Relaxed structures: AuTi on amorphous ZrO2

The learned potential PET-MAD made the oxide and the electrode by melting and quenching. DFT then relaxed the atoms toward forces of 0.1 eV/Å.

A periodic stack of oxide and electrode (Au35O84Ti35Zr42), relaxed in r2SCAN:
196
Lattice="10.5 0 0 0 10.5 0 0 0 26.164" pbc="T T T"
Zr 3.514 2.474 -0.002
O 6.763 5.384 0.004
Zr 1.234 6.176 0.281
O 3.3 7.424 0.269
Zr 9.491 9.448 0.717
Zr 10.181 2.5 0.825
O 8.165 7.72 0.903
O 3.384 0.416 1.035
Zr 6.89 1.207 1.033
O 0.608 4.385 1.049
O 0.38 0.52 1.208
O 5.308 2.842 1.183
O 0.358 7.852 1.236
O 8.095 2.957 1.464
O 5.191 8.608 1.569
Zr 6.821 4.544 1.848
O 4.974 5.717 1.798
O 7.832 9.989 1.841
O 2.706 2.812 1.972
O 2.181 6.09 2.252
Zr 1.956 0.242 2.523
Zr 6.956 8.164 2.454
O 2.608 8.86 2.583
Zr 3.919 7.282 2.713
O 7.677 6.108 2.836
O 5.996 1.107 2.917
O 0.007 2.658 2.942
Zr 1.417 4.241 3.097
Zr 4.398 2.579 3.233
Zr 0.95 7.641 3.308
O 10.476 5.778 3.455
O 0.356 9.653 3.523
O 6.027 3.917 3.687
O 5.459 7.541 3.942
O 3.032 1.094 4.027
O 8.66 0.793 4.084
O 3.238 4.063 4.226
O 7.918 8.409 4.303
Zr 8.793 6.283 4.545
O 2.582 7.21 4.59
Zr 6.745 0.83 4.812
Zr 9.624 2.519 4.843
O 8.658 4.368 5.008
O 10.292 7.697 5.091
O 5.083 2.069 5.243
O 0.86 3.712 5.151
Zr 9.57 9.707 5.172
O 5.268 9.909 5.194
Zr 6.527 4.114 5.645
O 6.976 6.157 5.733
O 7.65 2.374 5.8
Zr 6.271 8.155 5.836
O 10.41 0.98 5.946
Zr 3.781 0.551 5.977
O 2.182 9.745 6.115
Zr 2.602 3.881 6.217
O 7.647 9.976 6.282
Zr 2.375 7.77 6.505
O 4.715 4.216 6.724
O 2.308 1.913 6.865
O 4.392 7.857 6.856
O 2.047 5.676 7.233
Ti 0.987 0.29 7.408
Au 10.265 8.385 7.817
Ti 0.308 5.841 8.214
Ti 7.612 10.115 8.205
Au 7.324 2.434 8.272
Au 7.615 7.542 8.444
Ti 4.909 3.522 8.473
Au 4.973 0.552 8.61
Ti 4.929 8.351 8.651
Ti 2.59 2.067 8.804
Ti 2.901 5.185 9.068
Au 9.569 1.216 9.318
Au 5.619 5.893 9.378
Au 2.608 9.621 9.421
Au 0.419 3.667 9.609
Ti 10.38 9.236 10.214
Au 9.303 6.451 10.348
Au 7.503 4.313 10.64
Ti 6.747 1.733 10.734
Ti 1.393 6.622 10.699
Au 3.899 7.455 11.006
Au 1.328 1.085 11.076
Au 4.064 2.189 11.13
Au 5.216 9.912 11.248
Ti 6.944 7.486 11.255
Au 8.106 9.964 11.256
Ti 4.489 4.76 11.465
Ti 1.939 3.84 11.713
Au 9.394 2.541 11.979
Ti 1.976 9.179 12.145
Ti 9.911 5.06 12.52
Ti 10.139 7.864 12.755
Ti 10.138 0.081 13.048
Ti 6.744 3.628 13.068
Ti 2.271 6.356 13.235
Ti 5.035 1.249 13.414
Ti 6.726 8.958 13.375
Au 4.948 6.568 13.492
Ti 2.215 1.333 13.617
Au 7.88 6.36 13.586
Au 7.639 1.144 13.669
Au 3.958 9.347 13.939
Ti 4 3.905 14.011
Au 1.208 3.862 14.28
Au 8.836 3.571 14.927
Ti 1.16 9.321 14.934
Au 0.407 6.579 15.031
Au 8.849 9.076 15.127
Au 6.298 4.948 15.485
Au 0.807 1.526 15.787
Ti 5.993 2.423 15.759
Au 6.186 7.688 15.78
Ti 6.197 10.294 15.845
Ti 3.382 7.649 15.89
Ti 3.737 0.639 16.004
Ti 8.528 1.081 16.18
Au 3.421 3.216 16.579
Au 8.54 6.579 16.662
Au 0.012 4.601 17.119
Au 2.433 5.711 17.297
Ti 5.006 5.681 17.603
Ti 0.422 7.502 17.595
Au 10.204 10.005 17.566
Ti 7.752 4.212 17.697
Au 2.412 9.402 17.748
Ti 7.653 8.89 17.898
Au 9.696 2.223 18.102
Au 4.955 8.512 18.159
Ti 1.859 1.386 18.315
Ti 6.717 1.15 18.383
O 6.542 3.18 18.988
O 8.364 5.003 19.531
O 4.689 5.182 19.496
O 0.423 7.354 19.547
O 3.099 2.277 19.656
O 7.511 8.115 19.69
O 5.255 0.923 19.9
Zr 6.636 6.253 19.904
Zr 10.448 5.401 20.044
O 1.302 0.698 20.223
Zr 3.304 6.604 20.243
O 7.758 1.266 20.254
Zr 4.956 3.097 20.348
O 1.888 4.962 20.256
Zr 0.429 9.328 20.314
Zr 3.477 0.034 20.549
Zr 8.197 3.138 20.623
O 10.312 3.306 20.593
Zr 6.934 9.97 20.637
O 2.557 8.708 21.039
O 9.03 9.682 21.023
Zr 1.756 2.876 21.165
O 5.208 7.128 21.157
O 6.538 4.516 21.313
O 3.598 3.788 21.774
O 10.009 5.798 21.935
O 5.828 2.314 22.124
O 5.284 9.861 22.084
O 2.675 1.125 22.268
O 2.97 6.411 22.263
O 0.338 8.591 22.362
O 8.552 3.231 22.683
Zr 5.455 7.804 23.038
Zr 9.047 9.356 23.041
O 1.262 3.671 23.074
O 7.496 7.971 23.113
O 7.515 0.283 23.225
Zr 2.007 7.953 23.261
Zr 6.346 4.071 23.352
O 10.214 0.634 23.479
Zr 3.013 4.69 23.542
Zr 5.486 1.03 23.655
Zr 9.896 4.835 23.681
O 7.857 5.373 23.824
O 5.014 5.665 23.776
O 3.868 8.587 23.956
Zr 1.707 0.792 24.067
Zr 8.666 1.797 24.158
O 4.387 3.114 24.268
O 1.609 6.234 24.341
O 6.771 2.431 24.643
O 3.732 0.705 24.746
O 1.649 9.442 24.711
O 9.18 8.787 25.018
O 9.708 3.263 25.105
Zr 7.933 6.988 25.175
O 5.87 7.691 25.197
O 9.83 6.084 25.327
O 1.595 2.125 25.586
O 5.894 0.121 25.767
O 3.147 4.714 25.765
Zr 4.771 6.06 25.964
Zr 4.16 9.397 26.012
O 8.756 0.943 26.088

A periodic stack of oxide and electrode (Au35O84Ti35Zr42), relaxed in r2SCAN:
196
Lattice="10.5 0 0 0 10.5 0 0 0 26.6629" pbc="T T T"
Zr 6.666 1.573 0.025
O 2.612 8.758 0.086
Zr 6.494 6.236 0.246
Zr 1.952 3.101 0.347
Zr 9.341 3.529 0.421
O 2.919 1.236 0.504
O 8.383 5.4 0.887
O 0.507 4.767 0.984
Zr 9.091 9.242 1.041
O 0.217 2.277 1.35
O 10.46 7.428 1.27
O 2.797 6.544 1.437
O 7.694 2.952 1.467
O 5.689 1.412 1.923
O 3.322 3.448 1.941
Zr 1.873 8.567 1.884
O 0.423 9.946 1.895
O 5.691 5.514 2.001
O 8.654 0.448 2.249
O 7.893 8.152 2.162
Zr 3.741 1.369 2.393
O 3.372 9.753 2.615
Zr 3.658 5.287 2.822
Zr 0.141 5.952 2.8
Zr 7.331 4.497 2.868
Zr 0.037 1.093 3.078
O 6.264 9.735 3.399
O 9.236 4.669 3.525
Zr 7.282 1.004 3.595
O 1.971 1.65 3.619
O 1.298 7.613 3.572
O 6.486 3.003 3.84
O 1.786 5.128 3.963
O 3.955 7.112 4.047
O 9.435 7.124 4.135
Zr 7.576 8.17 4.141
O 9.162 1.997 4.31
Zr 4.571 9.213 4.259
O 4.374 0.882 4.518
O 4.457 4.466 4.515
O 7.002 5.883 4.512
O 8.411 9.894 4.698
O 0.551 10.441 4.886
Zr 2.162 7.405 5.336
O 5.833 8.088 5.4
Zr 5.267 2.748 5.519
Zr 2.284 0.798 5.583
O 2.966 9.269 5.559
Zr 8.847 5.813 5.705
Zr 5.251 6.093 5.729
O 6.951 1.579 5.804
Zr 2.017 4.216 5.982
O 3.26 2.603 6.054
Zr 9.815 9.305 6.104
Zr 8.882 2.129 6.324
O 0.191 5.042 6.263
O 3.146 5.939 6.325
O 8.33 7.771 6.285
O 0.731 2.321 6.508
O 0.661 7.763 6.611
O 5.76 4.273 6.724
O 8.386 4.037 6.833
O 9.052 0.343 7.217
Ti 7.012 4.701 8.121
Ti 10.077 4.833 8.169
Ti 8.029 7.38 8.151
Au 1.738 10.209 8.277
Ti 0.971 2.158 8.442
Au 5.274 7.048 8.473
Ti 0.283 7.728 8.532
Au 4.417 9.787 8.589
Au 3.606 1.923 8.875
Au 2.08 4.53 8.896
Ti 9.369 10.169 8.974
Au 6.348 1.795 9.558
Au 9.079 2.549 9.624
Au 4.797 4.366 9.81
Au 6.701 9.083 9.938
Au 8.472 5.377 10.271
Au 3.235 6.756 10.492
Au 1.088 9.073 10.701
Au 0.507 6.215 10.762
Ti 9.017 8.265 10.937
Ti 6.178 6.554 10.953
Au 1.807 2.801 11.17
Ti 4.229 9.318 11.172
Ti 7.713 0.406 11.431
Ti 10.369 0.842 11.443
Ti 4.424 2.106 11.492
Ti 6.919 3.581 11.738
Au 2.431 0.33 12.415
Au 9.591 3.378 12.425
Ti 4.14 4.649 12.358
Ti 8.874 6.159 12.825
Ti 1.814 7.834 12.844
Au 1.497 4.876 13.043
Au 4.379 7.381 12.953
Ti 6.891 8.588 13.015
Au 5.824 0.877 13.271
Ti 9.479 9.328 13.411
Au 6.404 5.771 13.704
Ti 8.287 1.512 13.963
Ti 2.913 2.559 13.989
Au 0.378 1.439 14.23
Ti 3.986 9.747 14.311
Ti 5.497 3.345 14.363
Au 0.299 6.813 14.711
Au 8.206 4.027 14.908
Ti 3.384 5.598 14.873
Ti 1.205 9.603 14.96
Ti 0.439 4.031 15.336
Ti 8.222 7.493 15.296
Ti 5.503 7.6 15.479
Ti 6.733 9.893 15.454
Au 4.558 1.232 16.066
Au 2.864 7.939 16.116
Ti 9.304 10.318 16.149
Ti 1.899 1.649 16.598
Au 3.626 3.727 16.588
Ti 6.535 5.212 16.629
Au 1.741 5.749 17.139
Au 9.151 5.444 17.182
Au 10.106 7.997 17.237
Ti 4.439 9.557 17.574
Au 7.037 0.836 17.71
Ti 7.2 8.34 17.693
Au 1.593 9.835 17.703
Au 4.732 6.67 17.904
Au 0.584 3.517 18.013
Ti 5.489 2.975 18.194
Au 9.986 1.05 18.296
Ti 8.326 3.189 18.392
Au 7.024 5.613 19.294
O 4.045 9.635 19.402
O 7.684 8.621 19.526
O 5.046 3.15 19.982
Zr 9.714 8.51 20.05
O 1.329 8.466 20.153
O 8.45 3.102 20.259
Zr 5.878 9.334 20.358
O 1.461 4.419 20.534
O 10.201 6.488 20.626
O 9.821 10.438 20.589
Zr 9.951 4.524 20.799
Zr 1.968 6.546 20.909
Zr 2.571 9.949 21.014
Zr 3.294 3.523 21.105
O 3.684 5.446 21.126
O 6.858 0.362 21.288
O 2.245 1.562 21.399
Zr 6.666 3.698 21.399
O 6.048 7.808 21.659
O 3.223 8.049 21.686
O 4.445 10.353 21.796
O 8.849 8.545 22.025
Zr 8.669 0.142 22.199
O 4.985 2.757 22.417
O 8.512 4.762 22.362
O 0.253 3.598 22.749
Zr 7.815 6.792 22.709
O 7.506 2.284 22.752
O 1.325 6.382 22.806
O 1.235 9.922 22.782
O 6.115 5.008 22.885
Zr 5.673 0.878 23.077
O 2.828 3.66 23.218
Zr 4.57 7.728 23.159
Zr 1.424 1.607 23.262
O 9.871 1.288 23.411
Zr 9.006 3.135 23.821
O 7.352 10.309 23.848
Zr 0.744 8.227 23.939
O 9.387 6.972 24.013
O 6.569 7.405 24.114
O 4.986 9.553 24.149
Zr 4.835 4.089 24.184
Zr 1.383 4.749 24.198
O 3.963 6.069 24.182
O 2.976 0.972 24.309
O 2.833 8.35 24.429
O 5.582 2.156 24.966
O 0.993 2.806 25.191
O 9.705 4.67 25.206
O 1.206 6.517 25.36
Zr 6.692 9.117 25.364
O 10.349 8.76 25.622
Zr 3.564 10.165 25.632
O 8.33 2.478 25.655
O 2.881 4.543 25.836
O 5.943 4.787 25.784
Zr 3.186 6.823 26.012
Zr 9.747 6.591 26.09
O 5.113 7.601 26.345
O 7.969 7.71 26.326
O 5.399 10.4 26.439
O 7.885 10.404 26.506

A periodic stack of oxide and electrode (Au35O84Ti35Zr42), relaxed in r2SCAN:
196
Lattice="10.5 0 0 0 10.5 0 0 0 26.3198" pbc="T T T"
Zr 3.925 3.794 0.167
Zr 7.446 9.27 0.16
O 9.094 3.123 0.312
O 5.531 5.056 0.436
O 1.485 7.811 0.434
Zr 7.355 1.931 0.479
O 5.253 2.101 0.617
O 2.557 5.159 0.719
O 0.554 0.539 0.884
O 9.566 8.725 0.886
O 3.043 10.08 1.014
O 5.889 10.25 1.242
O 7.88 5.485 1.347
O 8.301 0.353 1.425
O 0.047 5.499 1.52
O 0.907 3.025 1.692
O 4.542 7.868 1.753
Zr 5.99 6.423 1.939
Zr 2.261 1.321 2.081
Zr 9.23 6.991 2.081
Zr 2.577 8.35 2.053
O 7.226 8.079 2.152
O 3.54 3.243 2.267
O 7.305 2.918 2.366
Zr 9.297 3.763 2.405
Zr 9.784 10.271 2.619
Zr 1.919 4.59 2.755
O 1.501 10.055 3.029
O 4.029 0.63 3.149
Zr 5.444 2.215 3.107
O 2.171 6.622 3.08
Zr 5.424 9.431 3.151
O 9.778 1.755 3.265
O 10.165 8.192 3.396
O 8.764 5.509 3.536
O 5.663 6.182 3.82
O 6.41 0.585 3.962
O 0.221 4.077 4.013
O 3.592 8.727 4.019
O 2.084 1.964 4.223
O 8.805 9.957 4.425
O 5.047 3.128 4.683
O 2.753 4.748 4.711
Zr 2.504 10.368 4.939
O 6.198 8.737 4.957
Zr 0.13 2.166 5.13
Zr 2.574 6.854 5.098
Zr 9.35 5.26 5.428
O 0.531 0.224 5.497
O 0.508 6.483 5.471
Zr 10.124 8.56 5.489
O 8.452 7.185 5.612
Zr 6.367 6.762 5.674
O 1.73 8.617 5.734
Zr 7.288 10.262 5.701
Zr 3.377 3.171 5.849
O 7.21 4.936 5.846
O 9.016 3.189 5.878
O 3.751 0.997 6.178
O 4.264 6.833 6.272
O 6.615 1.461 6.664
O 1.445 2.804 6.71
O 8.894 9.488 6.909
Zr 7.115 3.422 7.122
O 4.926 3.495 7.282
Ti 4.936 0.916 7.634
Au 1.336 5.808 7.721
Ti 3.959 7.017 8.133
Au 6.084 9.19 8.529
Ti 1.482 3.054 8.555
Au 6.426 6.413 8.606
Au 8.537 1.205 8.662
Au 9.204 6.447 8.692
Ti 8.688 9.02 8.682
Au 3.37 9.454 8.82
Au 9.422 3.807 8.89
Ti 4.365 4.035 9.003
Au 1.041 0.508 9.389
Au 1.009 8.171 9.405
Au 3.648 1.591 9.763
Au 6.425 2.656 10.195
Ti 1.794 5.756 10.191
Ti 7.524 4.968 10.57
Ti 9.553 1.951 10.831
Au 4.473 6.284 10.763
Ti 7.11 0.182 10.884
Au 9.736 9.711 11.066
Ti 9.727 7.113 11.189
Au 6.907 7.8 11.155
Au 2.273 3.403 11.305
Au 4.598 9.783 11.498
Ti 10.163 4.456 11.607
Ti 2.459 8.097 11.836
Ti 2.041 0.606 11.973
Ti 4.657 2.199 12.187
Ti 7.888 3.103 12.909
Ti 3.188 5.37 12.938
Au 5.805 4.896 12.95
Au 0.43 2.448 13.139
Ti 8.286 5.851 13.166
Au 0.709 6.298 13.158
Au 9.007 0.645 13.313
Ti 5.02 7.734 13.294
Ti 8.188 8.672 13.315
Au 0.593 9.069 13.472
Au 6.273 0.434 13.576
Ti 3.699 10.359 13.941
Ti 2.771 2.532 14.267
Ti 5.47 2.98 14.738
Ti 2.661 7.723 14.748
Ti 9.987 4.207 14.814
Ti 0.67 0.534 15.114
Ti 9.852 6.982 15.335
Au 2.061 5.085 15.437
Ti 4.733 5.792 15.399
Au 7.096 7.366 15.365
Ti 7.94 1.73 15.533
Ti 7.449 4.584 15.51
Au 8.918 9.7 15.857
Ti 5.028 8.789 16.06
Au 5.473 0.864 16.341
Au 2.845 0.13 16.458
Au 1.047 2.648 16.676
Au 3.749 3.098 16.795
Au 0.934 8.668 16.909
Au 3.323 7.059 17.267
Au 9.051 3.27 17.452
Ti 0.31 5.449 17.463
Ti 6.534 2.719 17.814
Au 8.142 5.934 17.789
Au 5.252 5.022 17.991
Ti 9.976 0.911 18.111
Ti 9.115 8.354 18.117
Au 6.765 9.562 18.098
Ti 5.846 7.236 18.985
O 1.017 5.934 19.16
O 4.181 1.25 19.663
O 6.534 2.75 19.723
O 2.261 9.559 19.717
O 0.071 1.18 19.946
O 2.784 3.967 19.91
O 9.747 8.128 19.945
Zr 4.227 9.813 19.935
Zr 2.932 5.976 20.027
Zr 7.313 4.573 20.149
O 4.314 7.59 20.051
Zr 4.454 3.039 20.334
Zr 0.511 9.679 20.519
O 9.208 4.415 20.75
Zr 10.347 6.186 20.835
O 6.67 6.593 20.816
Zr 7.81 8.543 21.069
O 6.012 9.513 21.101
Zr 0.006 2.859 21.273
O 1.581 7.315 21.415
O 0.953 4.739 21.84
O 6.066 4.095 21.898
O 3.783 5.446 21.929
O 9.011 9.956 21.87
O 3.724 10.103 22.034
O 9.065 7.028 22.136
O 3.892 2.567 22.264
O 1.206 9.866 22.421
Zr 5.612 6.321 22.543
O 9.22 2.288 22.573
O 1.459 2.372 22.63
O 6.697 0.993 22.921
O 7.002 8.248 23.034
Zr 2.517 4.226 23.127
Zr 5.461 9.706 23.142
Zr 2.522 0.74 23.187
O 4.34 7.815 23.169
Zr 2.268 7.991 23.218
Zr 5.674 2.709 23.425
Zr 8.692 0.613 23.501
O 7.001 5.77 23.877
O 2.343 6.113 24.137
Zr 8.723 7.352 24.097
O 4.429 0.976 24.185
O 0.438 7.718 24.406
O 4.176 3.864 24.459
O 0.095 0.89 24.672
O 9.023 9.287 24.742
O 2.398 9.682 24.66
O 1.239 3.947 24.937
O 6.895 3.215 25.04
O 9.477 5.692 25.164
O 5.62 9.348 25.204
O 7.553 0.625 25.324
Zr 7.54 5.048 25.704
Zr 1.016 5.98 25.73
Zr 0.438 9.473 25.684
O 7.499 7.322 25.85
Zr 0.531 2.39 26.017
Zr 4.446 0.234 26.129
O 2.659 1.972 26.295

A periodic stack of oxide and electrode (Au35O84Ti35Zr42), relaxed in r2SCAN:
196
Lattice="10.5 0 0 0 10.5 0 0 0 25.7683" pbc="T T T"
O 6.28 3.95 0.05
Zr 7.871 5.302 0.118
Zr 7.477 8.819 0.071
O 8.35 0.138 0.208
Zr 6.944 1.973 0.298
O 8.816 3.208 0.29
Zr 4.144 9.773 0.417
Zr 4.336 6.19 0.517
O 0.122 1.454 1.082
O 8.508 7.418 1.258
O 0.692 3.968 1.394
O 0.127 9.253 1.45
O 2.803 0.187 1.492
O 3.734 7.946 1.473
O 5.296 1.642 1.643
O 5.902 9.312 1.806
O 3.466 4.478 1.853
O 0.621 6.747 1.955
O 8.149 4.77 2.128
O 7.77 1.85 2.243
O 5.574 6.283 2.212
Zr 9.442 3.055 2.325
Zr 1.12 0.308 2.532
Zr 1.695 5.205 2.745
Zr 4.091 2.687 2.875
Zr 9.6 7.982 2.952
Zr 6.702 0.296 3.162
Zr 4.727 7.962 3.304
O 8.502 9.714 3.292
O 2.354 1.808 3.482
Zr 6.811 5.34 3.537
O 10.305 1.596 3.678
O 0.048 4.235 3.778
O 3.004 6.718 3.829
O 5.36 3.882 4.006
O 8.148 6.82 4.132
O 0.542 9.493 4.149
O 5.149 1.314 4.285
O 3.401 9.209 4.436
O 2.6 4.176 4.48
O 6.015 9.232 4.467
O 0.218 6.886 4.574
O 7.911 4.106 4.84
O 5.539 6.598 4.844
O 7.687 1.212 4.89
Zr 1.124 2.702 4.991
Zr 9.37 0.164 5.133
Zr 1.858 8.072 5.134
Zr 9.509 5.358 5.378
Zr 3.933 5.358 5.512
Zr 6.362 2.652 5.625
Zr 4.627 10.309 5.915
Zr 7.113 7.821 5.974
O 8.618 9.077 6.016
O 10.449 1.489 6.278
O 2.507 6.569 6.344
O 0.165 4.058 6.352
O 5.34 4.24 6.574
O 8.252 6.199 6.735
O 5.626 1.25 6.851
O 5.53 8.745 6.915
Au 2.703 1.711 7.193
Ti 0.139 2.807 7.854
Au 2.751 9.489 7.974
Ti 2.674 6.71 8.223
Ti 5.179 4.971 8.301
Au 7.964 3.289 8.408
Au 0.355 8.257 8.506
Ti 7.837 5.958 8.571
Ti 5.329 7.827 8.583
Au 2.591 4.101 8.657
Au 9.703 0.305 8.774
Au 0.179 5.547 8.929
Au 8.016 8.568 8.956
Au 6.991 0.745 9.113
Ti 4.293 0.685 9.654
Au 1.618 1.299 9.751
Ti 9.273 2.111 10.629
Au 6.086 4.09 10.633
Ti 3.873 5.746 10.776
Ti 9.557 7.248 10.848
Au 4.154 8.799 10.771
Ti 0.898 4.003 10.955
Au 8.761 4.67 10.952
Ti 0.27 9.688 11.025
Au 3.513 3.006 11.141
Ti 6.803 9.504 11.119
Au 6.528 6.815 11.207
Au 1.659 7.201 11.311
Au 5.986 1.512 11.687
Ti 1.393 1.573 12.328
Au 8.746 0.689 12.644
Au 8.408 8.424 12.925
Au 2.546 9.721 12.94
Au 4.177 7.093 13.093
Ti 4.821 4.33 13.248
Ti 2.203 4.699 13.214
Au 9.972 5.731 13.245
Au 7.523 4 13.321
Ti 5.367 9.786 13.334
Au 3.83 1.78 13.653
Ti 10.108 3.008 13.685
Ti 1.417 7.428 13.981
Ti 6.825 6.561 14.075
Ti 0.018 9.873 14.052
Au 6.768 1.47 14.47
Ti 1.664 1.175 15.284
Au 9.473 7.582 15.356
Ti 3.585 5.945 15.468
Ti 6.028 4.002 15.593
Au 0.88 4.747 15.558
Au 5.198 8.128 15.595
Au 9.384 1.213 15.696
Ti 7.563 9.586 15.65
Au 2.638 9.208 15.802
Ti 4.705 0.412 15.89
Ti 3.201 3.301 15.88
Au 8.64 3.912 16.122
Au 7.249 6.358 16.661
Au 1.215 7.127 16.883
Ti 0.281 9.824 17.033
Ti 7.221 1.614 17.211
Ti 0.372 2.824 17.373
Au 4.909 2.58 17.719
Ti 4.973 5.411 17.811
Ti 2.568 0.995 17.858
Ti 2.348 4.983 18.043
Ti 9.67 5.572 18.04
Au 8.681 8.428 18.041
Ti 5.866 9.033 18.013
Ti 3.516 7.825 18.073
O 1.202 10.003 18.756
O 7.82 1.804 18.988
O 0.793 2.15 19.083
O 5.344 7.299 19.144
O 8.118 5.392 19.392
Zr 0.713 7.856 19.629
O 3.084 1.046 19.748
O 5.33 4.726 19.677
O 0.283 5.891 19.706
O 5.862 10.11 19.657
Zr 7.193 3.608 19.776
O 2.628 4.425 19.925
Zr 7.87 10.413 19.933
O 2.875 8.05 19.977
Zr 7.3 7.052 20.195
Zr 0.601 3.865 20.398
Zr 4.129 2.904 20.452
Zr 4.046 9.896 20.513
Zr 0.965 0.546 20.564
Zr 4.057 6.095 20.6
O 9.511 0.925 20.823
O 7.747 8.779 21.175
O 0.065 8.99 21.177
O 9.065 3.634 21.263
O 6.277 3.247 21.536
O 1.555 2.275 21.648
O 5.919 6.475 21.667
O 7.118 0.65 21.826
O 4.335 1.277 21.822
O 8.865 6.712 21.955
O 2.261 10.165 21.973
O 3.935 4.334 22.117
O 0.892 4.941 22.233
O 3.445 7.003 22.442
O 4.834 9.171 22.38
Zr 8.691 1.803 22.52
Zr 9.113 8.64 22.67
Zr 9.445 5.061 22.938
Zr 5.654 0.523 23.278
O 9.527 0.117 23.384
Zr 2.715 1.779 23.358
Zr 5.569 7.398 23.443
Zr 2.637 8.755 23.396
Zr 5.718 3.909 23.468
Zr 2.445 5.47 23.521
O 1.157 7.198 23.582
O 9.777 3.104 23.675
O 7.506 4.989 23.757
O 7.141 8.716 23.761
O 7.131 2.051 23.95
O 4.631 2.328 24.076
O 3.546 0.053 24.263
O 2.134 3.582 24.334
O 4.589 5.507 24.281
O 1.119 1.275 24.541
O 4.159 8.108 24.787
O 9.443 8.437 24.805
O 9.836 5.586 24.993
O 1.523 9.097 25.121
O 5.922 0.032 25.312
Zr 0.414 3.053 25.354
Zr 10.332 10.377 25.362
O 6.39 6.889 25.478
O 2.328 6.106 25.586
Zr 0.563 7.305 25.703
